Relaxed structures from a DFT study of interstitial H near the interface of SiO2 on the polar faces of 4H-SiC

They can include metastable forms and reference structures, such as a clean host or a free molecule. Learned potentials proposed many of the starting structures, and made any amorphous part.

A periodic cell (C91H9O63Si120, net moment 1 μB), relaxed in r2SCAN:
283
Lattice="11.0972 0 0 -0.4268 11.089 0 -0.8096 0.6209 25.9901" pbc="T T T"
C 4.057 4.633 0.498
C 4.929 1.632 0.641
C 3.167 7.623 0.619
C 7.957 1.039 0.728
C 0.968 5.299 0.719
C 6.154 6.861 0.692
C 8.272 9.025 0.693
C 10.846 0.109 0.755
C 1.882 2.38 0.751
C 10.01 3.049 0.776
C 7.029 3.887 0.769
C 9.18 6.064 0.806
C 0.179 8.287 0.794
C 5.3 9.814 0.775
C 2.314 10.557 0.751
Si 3.622 2.896 1.227
Si 2.75 5.851 1.162
Si 6.592 2.173 1.34
Si 5.734 5.127 1.286
Si 7.85 7.319 1.343
Si 4.874 8.083 1.324
Si 1.892 8.816 1.335
Si 7.03 10.319 1.262
Si 1.455 0.659 1.371
Si 0.602 3.576 1.375
Si 8.734 4.315 1.381
Si -0.229 6.583 1.426
Si 9.979 9.497 1.369
Si 4.03 11.04 1.355
Si 9.629 1.363 1.486
C 2.747 5.841 3.118
C 6.591 2.149 3.228
C 3.616 2.896 3.155
C 5.725 5.109 3.187
C 7.872 7.317 3.226
C 4.875 8.069 3.209
C 1.901 8.803 3.224
C 7.031 10.309 3.183
C 4.031 11.034 3.234
C 1.465 0.666 3.252
C 9.598 1.386 3.322
C 0.615 3.607 3.254
C 8.732 4.354 3.255
C -0.225 6.569 3.28
C 9.996 9.518 3.251
Si 3.181 1.176 3.849
Si 5.306 3.384 3.835
Si 2.337 4.123 3.814
Si 7.435 5.592 3.847
Si 4.445 6.338 3.816
Si 1.493 7.07 3.844
Si 6.588 8.569 3.829
Si 6.168 0.427 3.854
Si 0.207 1.893 3.913
Si 8.295 2.63 3.883
Si 10.442 4.841 3.884
Si 9.578 7.802 3.881
Si 3.603 9.304 3.858
Si 0.615 10.024 3.873
Si 8.723 10.748 3.891
C 6.167 0.415 5.748
C 5.31 3.379 5.737
C 2.34 4.123 5.728
C 7.439 5.594 5.74
C 4.451 6.341 5.722
C 1.49 7.072 5.741
C 6.587 8.563 5.73
C 3.181 1.171 5.753
C 0.198 1.895 5.788
C 8.294 2.63 5.764
C 10.44 4.848 5.764
C 9.582 7.805 5.764
C 3.604 9.302 5.753
C 0.618 10.028 5.768
C 8.721 10.753 5.773
Si 1.478 0.667 6.399
Si 9.576 1.394 6.382
Si 6.583 2.136 6.373
Si 3.61 2.891 6.381
Si 0.636 3.627 6.377
Si 8.725 4.359 6.369
Si 5.726 5.109 6.356
Si 2.759 5.842 6.377
Si -0.219 6.577 6.368
Si 7.861 7.326 6.359
Si 4.881 8.065 6.366
Si 1.904 8.796 6.385
Si 10.007 9.53 6.394
Si 7.012 10.276 6.391
Si 4.034 11.024 6.385
C 8.728 4.358 8.247
C 5.724 5.112 8.241
C -0.216 6.582 8.245
C 7.859 7.333 8.236
C 1.476 0.67 8.289
C 9.574 1.392 8.255
C 6.578 2.127 8.257
C 3.61 2.886 8.282
C 0.641 3.628 8.256
C 2.756 5.842 8.277
C 4.884 8.064 8.263
C 1.904 8.797 8.277
C 10.008 9.536 8.28
C 7.012 10.28 8.284
C 4.032 11.021 8.283
Si 6.99 3.859 8.838
Si 9.159 6.115 8.828
Si 7.871 0.918 8.915
Si 4.88 1.652 8.938
Si 1.907 2.402 8.923
Si 10.036 3.107 8.851
Si 4.031 4.609 8.917
Si 1.05 5.347 8.91
Si 6.161 6.832 8.889
Si 3.186 7.566 8.916
Si 0.195 8.302 8.901
Si 8.293 9.046 8.903
Si 5.306 9.784 8.921
Si 2.329 10.523 8.915
Si -0.667 11.267 8.908
C 10.047 3.096 10.713
C 6.981 3.85 10.69
C 9.158 6.12 10.678
C 7.875 0.923 10.827
C 1.904 2.41 10.831
C 4.035 4.611 10.825
C 1.048 5.344 10.822
C 6.163 6.831 10.787
C 3.189 7.569 10.823
C 0.19 8.296 10.793
C 8.292 9.046 10.8
C 5.306 9.785 10.826
C 2.324 10.525 10.804
C -0.671 11.275 10.801
C 4.877 1.651 10.868
Si 8.729 4.356 11.109
Si 1.469 0.676 11.414
Si 5.768 5.093 11.395
Si -0.261 6.562 11.403
Si 7.878 7.3 11.395
Si 1.893 8.8 11.423
Si 10.01 9.544 11.402
Si 7.017 10.28 11.445
Si 9.583 1.427 11.457
Si 6.602 2.165 11.454
Si 3.598 2.902 11.502
Si 0.6 3.623 11.46
Si 2.761 5.845 11.459
Si 4.898 8.061 11.468
Si 4.018 10.999 11.482
C 8.735 4.34 12.834
C 1.473 0.678 13.271
C 5.811 5.081 13.276
C -0.289 6.535 13.306
C 7.897 7.272 13.293
C 1.874 8.798 13.299
C 10.012 9.56 13.273
C 7.017 10.281 13.335
C 9.58 1.454 13.437
C 6.616 2.177 13.388
C 0.561 3.627 13.415
C 2.779 5.86 13.366
C 4.915 8.055 13.412
C 4.016 10.981 13.404
C 3.579 2.921 13.466
Si 7.632 5.439 13.809
Si 8.351 2.88 13.891
Si 10.191 4.794 13.861
Si 4.55 6.299 13.931
Si 1.417 7.074 13.905
Si 9.592 7.817 13.858
Si 0.614 10.046 13.894
Si 8.725 10.779 13.939
Si 6.164 0.429 13.971
Si 3.16 1.148 13.968
Si 0.222 1.875 14
Si 5.344 3.413 13.969
Si 2.243 4.196 14.048
Si 6.658 8.528 13.973
Si 3.553 9.217 14.038
C 8.715 4.408 15.159
H 1.255 7.149 15.352
O 9.534 7.95 15.49
O 0.668 10.214 15.541
O 6.048 0.437 15.587
O 2.955 1.029 15.601
O 5.507 3.622 15.602
O 4.788 6.163 15.562
O 6.984 8.568 15.608
O 8.73 10.524 15.573
O 0.426 1.663 15.663
O 1.989 4.479 15.666
O 3.325 8.944 15.657
Si 8.483 9.013 16.142
Si 1.529 0.548 16.23
H 8.695 4.449 16.245
Si 5.181 4.911 16.529
Si 6.212 0.75 17.15
H 10.39 1.75 17.098
Si 2.395 5.131 17.103
O 2.442 6.747 17.098
Si 3.074 8.245 17.115
O 7.435 1.791 17.317
O 3.875 4.564 17.416
O 6.271 5.279 17.659
O 8.754 8.964 17.71
O 4.873 1.452 17.753
O 4.535 8.182 17.793
O 1.221 11.506 17.831
O 6.077 10.408 17.867
O 10.001 1.524 17.955
O 2.077 9.101 18.062
O 1.494 4.584 18.33
Si 8.594 2.155 18.386
O 8.718 3.776 18.521
Si 5.576 9.068 18.638
O 8.945 6.482 18.699
Si 8.388 7.989 18.942
Si 1.472 10.322 18.939
O 6.776 8.064 19.044
Si 4.544 2.215 19.151
O 2.98 2.599 19.283
Si 5.874 5.039 19.255
O 5.478 3.484 19.417
Si 8.693 5.08 19.486
O 0.056 10.018 19.646
Si 1.872 3.705 19.653
H 4.822 5.936 19.724
O 8.142 1.453 19.776
O 4.858 9.556 19.987
O 7.218 5.234 20.137
O 0.508 3.009 20.185
O 2.505 10.656 20.163
O 4.957 1.164 20.3
O 9.044 8.587 20.279
O 9.787 4.875 20.652
Si 4.054 10.762 20.674
Si 10.085 9.697 20.816
O 2.426 4.651 20.878
Si 8.656 1.168 21.276
Si -0.529 3.606 21.294
O 9.24 10.987 21.306
O 9.511 2.477 21.725
O 1.047 6.702 21.749
H 1.394 1.041 21.869
O -0.233 9.033 22.074
O 7.34 0.932 22.21
Si 1.644 5.25 22.174
O 4.51 10.664 22.227
O 0.402 4.221 22.495
Si 0.19 7.642 22.753
Si 5.614 11.521 23.067
O 9.961 6.8 23.198
O 2.526 5.514 23.506
O 5.213 1.569 23.832
O 1.139 7.919 24.043
O 8.831 4.46 24.092
O 4.102 3.7 24.218
O 9.766 2.032 24.312
O 5.077 5.988 24.305
O 3.933 8.181 24.262
O 6.675 8.244 24.272
O 2.386 10.117 24.328
O 8.703 10.377 24.325
O 6.154 10.65 24.305
O -0.006 11.229 24.333
O 2.614 1.585 24.368
Si 9.588 5.878 24.465
Si 3.674 5.177 24.602
Si 4.069 2.205 24.748
Si 5.318 7.512 24.814
Si 2.439 8.561 24.76
Si 7.312 9.669 24.83
Si 1.495 11.317 24.9
Si 9.628 11.625 24.882
Si 8.797 3.122 25.038
O 7.444 2.139 25.318
O -0.096 5.664 25.278
O 8.545 6.764 25.347
H 0.991 3.012 25.646
H 6.251 4.496 25.664
H -0.649 8.861 25.689
H 4.457 10.446 25.673

A periodic cell (C91H9O63Si120, net moment 1 μB), relaxed in r2SCAN:
283
Lattice="11.0972 0 0 -0.4268 11.089 0 -0.8096 0.6209 25.9901" pbc="T T T"
C 4.058 4.63 0.496
C 4.929 1.629 0.638
C 3.168 7.621 0.619
C 7.956 1.036 0.727
C 1.883 2.377 0.748
C 0.969 5.296 0.717
C 6.155 6.859 0.69
C 8.274 9.023 0.693
C 2.314 10.555 0.746
C 10.847 0.107 0.751
C 10.01 3.047 0.771
C 7.029 3.885 0.767
C 9.18 6.062 0.804
C 0.18 8.284 0.791
C 5.3 9.811 0.772
Si 3.622 2.893 1.227
Si 2.75 5.848 1.164
Si 6.593 2.171 1.341
Si 5.736 5.126 1.288
Si 7.851 7.317 1.345
Si 4.875 8.081 1.327
Si 1.892 8.814 1.335
Si 7.029 10.317 1.264
Si 1.456 0.657 1.37
Si 0.602 3.574 1.375
Si 8.733 4.313 1.382
Si -0.228 6.581 1.425
Si 9.981 9.495 1.37
Si 4.03 11.037 1.355
Si 9.629 1.361 1.486
C 2.747 5.839 3.116
C 1.465 0.664 3.249
C 6.59 2.147 3.225
C 3.616 2.895 3.153
C 5.724 5.108 3.185
C 7.872 7.316 3.224
C 4.874 8.068 3.208
C 1.901 8.802 3.221
C 9.996 9.518 3.249
C 7.03 10.308 3.182
C 4.031 11.032 3.231
C 9.598 1.384 3.318
C 0.615 3.605 3.251
C 8.732 4.352 3.252
C -0.225 6.568 3.277
Si 3.181 1.175 3.85
Si 5.306 3.383 3.836
Si 2.336 4.122 3.814
Si 7.434 5.591 3.847
Si 4.444 6.338 3.818
Si 1.492 7.068 3.845
Si 6.588 8.568 3.831
Si 6.167 0.426 3.855
Si 0.206 1.892 3.913
Si 8.294 2.629 3.883
Si 10.441 4.84 3.884
Si 9.578 7.8 3.881
Si 3.603 9.303 3.859
Si 0.615 10.023 3.873
Si 8.722 10.748 3.891
C 6.166 0.415 5.747
C 5.309 3.379 5.734
C 2.339 4.123 5.725
C 7.436 5.595 5.735
C 4.449 6.341 5.721
C 1.488 7.071 5.739
C 6.585 8.564 5.729
C 3.18 1.17 5.751
C 0.197 1.895 5.785
C 8.293 2.629 5.761
C 10.438 4.847 5.76
C 9.58 7.804 5.761
C 3.603 9.302 5.752
C 0.617 10.027 5.766
C 8.72 10.753 5.77
Si 1.477 0.667 6.4
Si 9.575 1.394 6.384
Si 6.582 2.136 6.375
Si 3.609 2.891 6.38
Si 0.635 3.626 6.378
Si 8.721 4.361 6.364
Si 5.725 5.109 6.357
Si 2.757 5.842 6.378
Si -0.222 6.576 6.369
Si 7.86 7.326 6.36
Si 4.88 8.065 6.368
Si 1.903 8.796 6.386
Si 10.005 9.529 6.393
Si 7.011 10.277 6.393
Si 4.032 11.024 6.387
C 8.722 4.362 8.236
C 5.722 5.113 8.24
C -0.219 6.582 8.244
C 7.857 7.333 8.235
C 1.475 0.67 8.287
C 9.573 1.393 8.254
C 6.578 2.129 8.257
C 3.61 2.887 8.277
C 0.639 3.628 8.254
C 2.754 5.842 8.275
C 4.881 8.065 8.264
C 1.902 8.798 8.276
C 10.006 9.534 8.273
C 7.01 10.282 8.284
C 4.03 11.021 8.283
Si 10.029 3.114 8.848
Si 6.989 3.861 8.838
Si 9.156 6.113 8.828
Si 7.873 0.921 8.923
Si 4.879 1.653 8.937
Si 1.907 2.402 8.923
Si 4.028 4.609 8.916
Si 1.047 5.346 8.915
Si 6.159 6.833 8.889
Si 3.183 7.566 8.917
Si 0.192 8.302 8.901
Si 8.293 9.048 8.903
Si 5.305 9.787 8.923
Si 2.326 10.524 8.919
Si -0.669 11.264 8.907
C 10.031 3.114 10.7
C 6.978 3.854 10.692
C 9.153 6.122 10.679
C 7.886 0.93 10.829
C 1.914 2.412 10.823
C 4.032 4.612 10.825
C 1.043 5.336 10.819
C 6.16 6.832 10.788
C 3.187 7.569 10.825
C 0.189 8.296 10.792
C 8.291 9.048 10.8
C 5.306 9.787 10.83
C 2.319 10.528 10.807
C -0.673 11.262 10.792
C 4.878 1.651 10.866
Si 8.724 4.359 11.116
Si 1.447 0.694 11.419
Si 6.607 2.165 11.449
Si 5.764 5.094 11.394
Si -0.261 6.558 11.396
Si 7.877 7.304 11.393
Si 1.89 8.803 11.419
Si 10.009 9.545 11.399
Si 7.022 10.29 11.442
Si 9.628 1.448 11.473
Si 3.597 2.901 11.494
Si 0.582 3.587 11.47
Si 2.751 5.84 11.454
Si 4.895 8.063 11.465
Si 4.013 11.002 11.477
C 8.729 4.341 12.845
C 1.495 0.654 13.292
C 5.806 5.084 13.28
C -0.295 6.545 13.298
C 7.893 7.276 13.294
C 1.873 8.793 13.302
C 10.009 9.567 13.279
C 7.014 10.28 13.338
C 6.603 2.182 13.384
C 0.559 3.674 13.426
C 2.777 5.86 13.368
C 4.912 8.056 13.416
C 4.016 10.982 13.41
C 9.53 1.454 13.46
C 3.573 2.92 13.468
Si 0.196 1.895 13.721
Si 7.626 5.445 13.813
Si 8.333 2.882 13.908
Si 10.186 4.811 13.872
Si 4.546 6.3 13.93
Si 1.41 7.068 13.899
Si 9.589 7.82 13.851
Si 0.615 10.034 13.897
Si 8.714 10.783 13.946
Si 6.167 0.432 13.961
Si 3.165 1.149 13.971
Si 5.337 3.414 13.964
Si 2.245 4.199 14.047
Si 6.655 8.53 13.97
Si 3.551 9.218 14.033
C 8.704 4.422 15.171
H 1.251 7.137 15.348
O 9.536 7.945 15.489
O 6.056 0.432 15.585
O 2.948 1.043 15.617
O 5.502 3.62 15.606
O 4.78 6.162 15.569
O 6.984 8.57 15.611
O 0.676 10.19 15.559
O 8.74 10.521 15.586
O 0.428 1.637 15.742
O 2.027 4.454 15.679
O 3.321 8.952 15.663
Si 8.486 9.005 16.137
Si 1.569 0.492 16.254
H 8.68 4.475 16.257
H -0.323 1.747 16.39
Si 5.191 4.913 16.529
Si 6.248 0.736 17.136
Si 2.415 5.127 17.1
O 2.439 6.743 17.109
Si 3.084 8.235 17.109
O 7.53 1.723 17.287
O 3.895 4.578 17.446
O 6.284 5.271 17.668
O 8.758 8.965 17.71
O 4.943 1.489 17.751
O 4.545 8.168 17.785
O 10.067 1.663 17.89
O 6.082 10.401 17.876
O 1.222 11.49 17.866
O 2.1 9.093 18.08
O 1.503 4.567 18.322
Si 8.593 2.172 18.398
H -0.311 1.868 18.506
O 8.696 3.78 18.553
Si 5.578 9.057 18.635
O 8.955 6.484 18.705
Si 8.39 7.991 18.939
O 6.779 8.059 19.048
Si 1.489 10.293 18.97
Si 4.576 2.218 19.154
O 3.002 2.588 19.275
Si 5.877 5.049 19.262
O 5.496 3.49 19.454
Si 8.691 5.097 19.505
Si 1.9 3.701 19.642
H 4.824 5.945 19.728
O 0.057 10.019 19.658
O 8.171 1.428 19.769
O 4.848 9.54 19.979
O 0.512 2.981 20.141
O 7.219 5.256 20.154
O 2.503 10.648 20.2
O 4.967 1.147 20.291
O 9.042 8.582 20.282
O 9.808 4.869 20.644
Si 4.064 10.749 20.682
Si 10.089 9.677 20.831
O 2.435 4.635 20.873
Si 8.663 1.152 21.286
Si -0.514 3.596 21.281
O 9.256 10.981 21.311
O 9.528 2.466 21.701
O 1.047 6.681 21.745
O -0.224 9.013 22.078
O 7.344 0.931 22.206
Si 1.659 5.239 22.174
O 4.53 10.653 22.228
O 0.43 4.185 22.472
Si 0.197 7.621 22.76
Si 5.621 11.519 23.076
O 9.965 6.782 23.192
O 2.534 5.503 23.502
O 5.213 1.569 23.822
O 1.149 7.899 24.041
O 8.834 4.452 24.083
O 4.107 3.697 24.215
O 9.754 2.024 24.299
O 5.079 5.988 24.301
O 3.935 8.181 24.259
O 6.674 8.247 24.267
O 2.376 10.108 24.319
O 8.709 10.369 24.32
O 6.166 10.655 24.309
O -0.004 11.239 24.319
O 2.62 1.577 24.354
Si 9.584 5.87 24.468
Si 3.682 5.172 24.608
Si 4.07 2.202 24.749
Si 5.32 7.511 24.815
Si 2.442 8.556 24.764
Si 7.318 9.665 24.835
Si 1.495 11.315 24.896
Si 9.63 11.622 24.881
Si 8.793 3.117 25.038
O 7.439 2.138 25.315
O -0.097 5.662 25.275
O 8.539 6.757 25.342
H 0.992 3.01 25.643
H 6.252 4.493 25.663
H -0.65 8.86 25.686
H 4.456 10.442 25.67

A periodic cell (C91H9O63Si120, charge +1), relaxed in r2SCAN:
283
Lattice="11.0972 0 0 -0.4268 11.089 0 -0.8096 0.6209 25.9901" pbc="T T T"
C 4.058 4.632 0.501
C 4.927 1.632 0.646
C 3.168 7.623 0.622
C 7.955 1.038 0.732
C 0.97 5.299 0.722
C 6.155 6.861 0.696
C 8.273 9.025 0.697
C 10.846 0.111 0.756
C 1.882 2.38 0.754
C 10.01 3.049 0.776
C 7.029 3.888 0.773
C 9.18 6.064 0.81
C 0.18 8.287 0.796
C 5.299 9.814 0.779
C 2.313 10.558 0.751
Si 3.621 2.896 1.233
Si 2.751 5.851 1.166
Si 6.592 2.174 1.345
Si 5.736 5.128 1.292
Si 7.851 7.319 1.349
Si 4.875 8.084 1.33
Si 1.892 8.816 1.338
Si 7.029 10.319 1.268
Si 1.456 0.66 1.375
Si 0.602 3.577 1.379
Si 8.733 4.316 1.386
Si -0.228 6.583 1.43
Si 9.98 9.498 1.373
Si 4.029 11.04 1.359
Si 9.628 1.364 1.49
C 2.748 5.843 3.121
C 6.591 2.151 3.232
C 3.617 2.898 3.16
C 5.726 5.111 3.192
C 7.873 7.319 3.231
C 4.876 8.071 3.214
C 1.902 8.805 3.227
C 7.031 10.311 3.188
C 4.031 11.035 3.238
C 1.465 0.668 3.255
C 9.599 1.388 3.325
C 0.616 3.609 3.257
C 8.733 4.356 3.259
C -0.224 6.572 3.284
C 9.998 9.521 3.254
Si 5.307 3.387 3.839
Si 2.338 4.126 3.817
Si 4.446 6.341 3.82
Si 1.494 7.072 3.847
Si 6.589 8.571 3.833
Si 6.168 0.429 3.857
Si 3.182 1.178 3.853
Si 0.207 1.896 3.916
Si 8.296 2.632 3.886
Si 10.442 4.844 3.888
Si 7.436 5.594 3.851
Si 9.58 7.804 3.884
Si 3.604 9.306 3.861
Si 0.617 10.026 3.876
Si 8.724 10.751 3.894
C 5.311 3.382 5.742
C 2.341 4.127 5.731
C 7.44 5.598 5.745
C 4.452 6.345 5.727
C 1.491 7.075 5.745
C 6.589 8.567 5.735
C 6.168 0.419 5.752
C 3.182 1.175 5.758
C 0.199 1.899 5.792
C 8.295 2.634 5.769
C 10.441 4.852 5.769
C 9.583 7.809 5.769
C 3.606 9.305 5.758
C 0.62 10.031 5.772
C 8.723 10.757 5.777
Si 1.48 0.671 6.4
Si 9.577 1.398 6.385
Si 6.584 2.14 6.375
Si 3.611 2.895 6.383
Si 0.638 3.631 6.379
Si 8.726 4.364 6.372
Si 5.728 5.113 6.359
Si 2.761 5.846 6.379
Si -0.218 6.581 6.37
Si 7.863 7.33 6.362
Si 4.883 8.069 6.369
Si 1.905 8.8 6.387
Si 10.009 9.534 6.397
Si 7.014 10.28 6.393
Si 4.035 11.028 6.387
C 5.726 5.117 8.247
C 7.862 7.338 8.242
C 1.478 0.676 8.294
C 9.576 1.397 8.261
C 6.581 2.133 8.262
C 3.612 2.891 8.286
C 0.643 3.634 8.261
C 8.73 4.363 8.253
C 2.759 5.847 8.281
C -0.214 6.588 8.251
C 4.886 8.07 8.269
C 1.905 8.802 8.281
C 10.01 9.541 8.285
C 7.014 10.285 8.289
C 4.034 11.026 8.288
Si 6.992 3.864 8.84
Si 9.161 6.12 8.83
Si 7.873 0.924 8.915
Si 4.882 1.658 8.937
Si 1.909 2.407 8.923
Si 10.038 3.113 8.852
Si 4.033 4.614 8.917
Si 1.052 5.353 8.911
Si 6.164 6.837 8.89
Si 3.188 7.572 8.916
Si 0.196 8.308 8.904
Si 8.296 9.052 8.905
Si 5.31 9.79 8.922
Si 2.331 10.528 8.914
Si -0.665 11.272 8.909
C 10.05 3.104 10.719
C 6.984 3.856 10.696
C 9.161 6.128 10.684
C 7.878 0.931 10.833
C 1.906 2.417 10.835
C 4.037 4.617 10.831
C 1.051 5.353 10.825
C 6.166 6.836 10.793
C 3.193 7.576 10.827
C 0.191 8.306 10.802
C 8.296 9.053 10.807
C 5.313 9.793 10.834
C 2.327 10.531 10.806
C -0.668 11.282 10.809
C 4.879 1.658 10.872
Si 8.731 4.363 11.11
Si 1.475 0.683 11.412
Si 5.77 5.099 11.397
Si -0.259 6.57 11.404
Si 7.881 7.307 11.396
Si 1.897 8.807 11.421
Si 10.011 9.553 11.406
Si 7.025 10.288 11.445
Si 9.586 1.435 11.453
Si 6.604 2.172 11.454
Si 3.599 2.908 11.501
Si 0.604 3.632 11.458
Si 2.764 5.852 11.457
Si 4.902 8.068 11.465
Si 4.021 11.006 11.476
C 8.737 4.35 12.838
C 1.48 0.685 13.276
C 5.813 5.088 13.286
C -0.287 6.545 13.313
C 7.9 7.281 13.303
C 1.879 8.805 13.301
C 10.011 9.573 13.292
C 7.031 10.29 13.349
C 9.584 1.467 13.446
C 6.617 2.183 13.4
C 0.566 3.64 13.418
C 2.784 5.869 13.369
C 4.921 8.065 13.415
C 4.019 10.987 13.404
C 3.58 2.927 13.473
Si 7.633 5.447 13.812
Si 8.353 2.892 13.89
Si 10.195 4.803 13.863
Si 4.552 6.309 13.93
Si 1.421 7.081 13.904
Si 9.595 7.824 13.861
Si 0.621 10.051 13.89
Si 8.735 10.801 13.947
Si 6.165 0.432 13.957
Si 3.167 1.154 13.969
Si 0.229 1.89 13.99
Si 5.341 3.42 13.973
Si 2.249 4.206 14.048
Si 6.661 8.537 13.969
Si 3.558 9.224 14.031
C 8.716 4.418 15.162
H 1.263 7.159 15.351
O 9.541 7.975 15.5
O 0.668 10.216 15.547
O 6.051 0.398 15.581
O 2.97 1.021 15.617
O 0.427 1.667 15.65
O 5.483 3.624 15.615
O 4.783 6.181 15.568
O 6.991 8.6 15.612
O 8.753 10.576 15.639
O 2.01 4.491 15.673
O 3.336 8.951 15.657
Si 1.525 0.563 16.196
H 8.699 4.464 16.247
Si 8.483 9.015 16.151
Si 5.176 4.927 16.526
H 9.654 0.692 16.923
Si 6.153 0.684 17.138
Si 2.391 5.153 17.107
O 2.399 6.772 17.129
Si 3.06 8.258 17.106
O 7.391 1.742 17.325
O 3.88 4.618 17.448
O 6.295 5.266 17.646
O 9.814 1.265 17.728
O 4.826 1.388 17.738
O 8.744 8.967 17.726
O 1.473 0.46 17.834
O 4.511 8.16 17.807
O 6.07 10.373 17.884
H -0.346 1.221 18.022
O 2.077 9.181 18.02
O 1.484 4.571 18.322
Si 8.471 2.133 18.42
O 8.859 3.683 18.506
O 8.944 6.449 18.674
Si 5.556 9.032 18.657
Si 8.383 7.958 18.942
Si 1.442 10.348 18.935
Si 4.537 2.178 19.131
O 6.77 8.037 19.056
Si 5.903 4.986 19.232
O 2.983 2.586 19.257
O 5.523 3.419 19.336
Si 8.751 5.04 19.461
Si 1.877 3.692 19.638
O 0.02 10.046 19.642
O 8.17 1.396 19.792
H 4.877 5.87 19.767
O 4.822 9.534 19.991
O 0.512 2.946 20.145
O 7.272 5.109 20.095
O 2.48 10.695 20.146
O 4.966 1.144 20.284
O 9.057 8.54 20.275
O 9.846 4.843 20.616
Si 4.035 10.754 20.678
Si 10.083 9.654 20.834
O 2.425 4.621 20.866
Si 8.656 1.13 21.328
Si -0.499 3.566 21.286
O 9.227 10.945 21.316
O 9.521 2.45 21.702
O 1.044 6.664 21.745
O -0.206 9.001 22.062
O 7.321 0.92 22.211
Si 1.659 5.223 22.176
O 4.491 10.661 22.226
O 0.431 4.166 22.478
Si 0.205 7.609 22.763
Si 5.594 11.508 23.085
O 9.966 6.782 23.195
O 2.535 5.493 23.5
O 5.203 1.562 23.834
O 1.159 7.896 24.038
O 8.835 4.453 24.086
O 4.114 3.697 24.221
O 9.75 2.025 24.3
O 5.076 5.991 24.303
O 3.94 8.188 24.264
O 6.68 8.24 24.273
O 2.372 10.112 24.322
O 8.698 10.379 24.321
O 6.149 10.637 24.305
O -0.009 11.238 24.323
O 2.612 1.583 24.361
Si 9.585 5.871 24.474
Si 3.682 5.171 24.612
Si 4.062 2.204 24.758
Si 5.321 7.511 24.82
Si 2.445 8.56 24.767
Si 7.314 9.662 24.838
Si 1.491 11.317 24.901
Si 9.626 11.625 24.887
Si 8.792 3.119 25.043
O 7.439 2.137 25.32
O -0.095 5.665 25.279
O 8.542 6.758 25.348
H 0.992 3.013 25.649
H 6.252 4.496 25.668
H -0.65 8.862 25.69
H 4.455 10.445 25.677
